Relaxed structures: Fm-3m NaBr(100) on Cmc21 Ag2GeS3(110)

5 cells of NaBr(100) on 2 of Ag2GeS3(110), with [031] along [1-12]; the film is strained by +3.6% and −2.4% in the plane and +0.0% along its normal. The learned potential PET-MAD placed the film on the substrate, for up to three pairs of terminations. DFT then relaxed up to 6 Å on each side of the interface, with the rest of the substrate held and the rest of the film rigid, and the same atoms of each slab alone.

The interface (32 Ag, 35 Br, 16 Ge, 35 Na and 48 S atoms), relaxed in r2SCAN+rVV10:
166
Lattice="6.4303 6.8199 0 -6.4303 6.8199 0 0 0 57.6" pbc="T T F"
S 1.047 5.343 7.182
S 1.047 12.163 7.182
S -2.523 2.997 7.302
S -2.523 9.817 7.302
Ge -3.459 4.814 7.911
Ge 2.972 4.814 7.911
Ag -0.178 3.343 8.113
Ag -0.178 10.163 8.113
S -2.431 6.16 9.248
S 3.999 6.16 9.248
Ag -3.212 8.607 9.434
Ag 3.219 8.607 9.434
Ag 0.101 5.963 9.491
Ag 0.101 12.783 9.491
S 0.702 1.652 9.731
S 0.702 8.472 9.731
Ag -3.219 4.986 11.338
Ag 3.211 4.986 11.338
Ge 0.177 2.712 11.558
Ge 0.177 9.532 11.558
S -2.168 2.639 11.659
S 0.716 4.818 11.651
S -2.168 9.459 11.659
S 0.716 11.638 11.651
S 1.06 1.642 13.376
S -2.5 6.287 13.417
S 3.93 6.287 13.417
S 1.06 8.462 13.376
Ge -3.034 8.393 13.49
Ge 3.397 8.393 13.49
Ag -0.008 6.16 13.716
Ag -0.008 12.979 13.716
S -2.5 9.457 15.31
S 3.93 9.457 15.31
Ag -3.224 5.096 15.497
Ag 3.207 5.096 15.497
Ag -0.008 2.433 15.564
Ag -0.008 9.253 15.564
S 0.715 4.892 15.751
S 0.715 11.712 15.751
Ag -3.224 8.189 17.345
Ag 3.207 8.189 17.345
S 0.715 1.242 17.645
Ge 0.181 5.955 17.571
S 0.715 8.062 17.645
Ge 0.181 12.775 17.571
S -2.155 5.887 17.685
S 4.275 5.888 17.685
S -2.5 2.7 19.422
S 1.06 4.874 19.381
S -2.5 9.52 19.422
S 1.06 11.694 19.381
Ge -3.034 4.806 19.495
Ge 3.397 4.806 19.495
Ag -0.008 2.572 19.721
Ag -0.008 9.392 19.721
S -2.5 5.869 21.315
S 3.93 5.869 21.315
Ag -3.224 8.329 21.502
Ag 3.207 8.329 21.502
Ag -0.008 5.666 21.569
Ag -0.008 12.486 21.569
S 0.715 1.305 21.756
S 0.715 8.125 21.756
Ag -3.224 4.602 23.35
Ag 3.207 4.602 23.35
Ge 0.181 2.368 23.576
S 0.715 4.475 23.65
Ge 0.181 9.188 23.576
S 0.715 11.295 23.65
S -2.155 2.3 23.69
S -2.155 9.12 23.69
S 1.055 1.302 25.401
S 3.964 5.906 25.419
S -2.465 5.972 25.378
S 1.07 8.077 25.373
Ge 3.412 8.006 25.477
Ge -3.033 8.074 25.517
Ag 0.009 5.706 25.805
Ag 0.042 12.559 25.763
S 3.921 9.077 27.312
Ag -3.135 4.726 27.407
S -2.51 9.091 27.367
Ag 0.029 8.914 27.53
Ag 3.322 4.801 27.62
Ag -0.032 2.161 27.662
S 0.834 4.566 27.863
S 0.768 11.396 27.873
Ag -3.085 7.164 28.932
Ag 2.627 7.681 28.931
Ge -0.166 12.981 29.013
Ge -0.156 5.613 29.506
S -5.423 7.827 29.636
S 4.268 5.856 29.706
S -2.202 4.991 29.796
S 0.317 7.731 29.768
Br 0.906 4.876 31.746
Na -1.85 3.836 32.545
Na 3.457 6.591 32.521
Na -0.526 8.102 32.568
Br 2.08 9.323 32.645
Na 2.111 2.292 32.668
Br -1.816 10.66 32.746
Br -3.02 6.601 32.84
Na 0.789 12.069 32.814
Br -0.521 1.144 32.853
Br 2.049 2.54 35.638
Br -1.754 3.887 35.596
Br 3.307 6.549 35.57
Br -0.456 7.911 35.599
Na 2.103 9.311 35.58
Na -1.779 10.657 35.627
Na -0.527 1.123 35.673
Na 0.779 5.217 35.732
Na -3.065 6.603 35.676
Br 0.791 12.027 35.698
Br -0.499 1.128 38.585
Na 2.074 2.492 38.585
Na -1.785 3.856 38.585
Br 0.787 5.22 38.585
Br -3.071 6.584 38.585
Na 3.36 6.584 38.585
Na -0.499 7.948 38.585
Br 2.073 9.312 38.585
Br -1.785 10.676 38.585
Na 0.787 12.04 38.585
Na -0.499 1.128 41.53
Br 2.074 2.492 41.53
Br -1.785 3.856 41.53
Na 0.787 5.22 41.53
Na -3.071 6.584 41.53
Br 3.36 6.584 41.53
Br -0.499 7.948 41.53
Na 2.073 9.312 41.53
Na -1.785 10.676 41.53
Br 0.787 12.04 41.53
Br -0.499 1.128 44.475
Na 2.074 2.492 44.475
Na -1.785 3.856 44.475
Br 0.787 5.22 44.475
Br -3.071 6.584 44.475
Na 3.36 6.584 44.475
Na -0.499 7.948 44.475
Br 2.073 9.312 44.475
Br -1.785 10.676 44.475
Na 0.787 12.04 44.475
Na -0.489 1.134 47.441
Br 2.076 2.493 47.403
Br -1.782 3.857 47.403
Na 0.797 5.226 47.441
Na -3.061 6.59 47.441
Br 3.362 6.585 47.403
Br -0.496 7.949 47.403
Na 2.083 9.318 47.441
Na -1.775 10.682 47.441
Br 0.79 12.041 47.403
Na 2.077 2.494 50.296
Na -1.781 3.858 50.296
Na 3.363 6.586 50.296
Na -0.495 7.95 50.296
Na 0.791 12.042 50.296
Br -0.496 1.128 50.425
Br 0.79 5.22 50.425
Br -3.068 6.584 50.425
Br 2.076 9.312 50.425
Br -1.782 10.676 50.425

The strained slab of Fm-3m NaBr(100) alone (35 Br and 35 Na atoms), relaxed in r2SCAN+rVV10:
70
Lattice="6.4303 6.8199 0 -6.4303 6.8199 0 0 0 32" pbc="T T F"
Br -0.496 1.126 7.109
Br 0.788 5.224 7.114
Br -3.069 6.589 7.109
Br 2.078 9.316 7.108
Br -1.782 10.675 7.108
Na 2.082 2.479 7.242
Na -1.783 3.859 7.239
Na 3.361 6.582 7.237
Na -0.494 7.956 7.239
Na 0.789 12.046 7.242
Na -0.497 1.13 10.08
Br 2.073 2.496 10.126
Br -1.785 3.859 10.125
Na 0.789 5.223 10.081
Na -3.068 6.586 10.082
Br 3.36 6.587 10.123
Br -0.498 7.952 10.124
Na 2.076 9.313 10.08
Na -1.783 10.677 10.081
Br 0.788 12.042 10.125
Br -0.499 1.13 13.052
Na 2.074 2.494 13.052
Na -1.785 3.858 13.052
Br 0.787 5.222 13.052
Br -3.071 6.586 13.052
Na 3.36 6.586 13.052
Na -0.499 7.95 13.052
Br 2.074 9.314 13.052
Br -1.785 10.678 13.052
Na 0.787 12.042 13.052
Na -0.499 1.13 15.997
Br 2.074 2.494 15.997
Br -1.785 3.858 15.997
Na 0.787 5.222 15.997
Na -3.071 6.586 15.997
Br 3.36 6.586 15.997
Br -0.499 7.95 15.997
Na 2.074 9.314 15.997
Na -1.785 10.678 15.997
Br 0.787 12.042 15.997
Br -0.499 1.13 18.942
Na 2.074 2.494 18.942
Na -1.785 3.858 18.942
Br 0.787 5.222 18.942
Br -3.071 6.586 18.942
Na 3.36 6.586 18.942
Na -0.499 7.95 18.942
Br 2.074 9.314 18.942
Br -1.785 10.678 18.942
Na 0.787 12.042 18.942
Na -0.489 1.136 21.908
Br 2.076 2.495 21.87
Br -1.782 3.859 21.87
Na 0.797 5.228 21.908
Na -3.061 6.592 21.908
Br 3.362 6.587 21.87
Br -0.496 7.951 21.87
Na 2.083 9.32 21.908
Na -1.775 10.684 21.908
Br 0.79 12.043 21.87
Na 2.077 2.496 24.763
Na -1.781 3.86 24.763
Na 3.363 6.588 24.763
Na -0.495 7.952 24.763
Na 0.791 12.044 24.763
Br -0.496 1.13 24.892
Br 0.79 5.222 24.892
Br -3.068 6.586 24.892
Br 2.076 9.314 24.892
Br -1.782 10.678 24.892
